Relaxed crystal structures

Sc3Co2Ge3 (Cmcm), relaxed in PBEsol:
{"group": "Cmcm", "cell": {"a": 3.992, "b": 9.76, "c": 13.1}, "sites": [["Sc", "4c", 0, 0.1473, 0.25], ["Sc", "8f", 0, 0.4208, 0.1105], ["Co", "8f", 0, 0.2909, 0.5981], ["Ge", "4c", 0, 0.8469, 0.25], ["Ge", "8f", 0, 0.1237, 0.0396]]}

Sc4Ni4Ge7 (I4/mmm), relaxed in r2SCAN:
{"group": "I4/mmm", "cell": {"a": 13.266, "c": 5.205}, "sites": [["Sc", "8h", 0.3607, 0.3607, 0], ["Sc", "8i", 0.195, 0, 0], ["Ni", "16k", 0.1477, 0.6477, 0.25], ["Ge", "4e", 0, 0, 0.2511], ["Ge", "8h", 0.2052, 0.2052, 0], ["Ge", "8i", 0.4062, 0, 0], ["Ge", "8j", 0.2121, 0.5, 0]]}
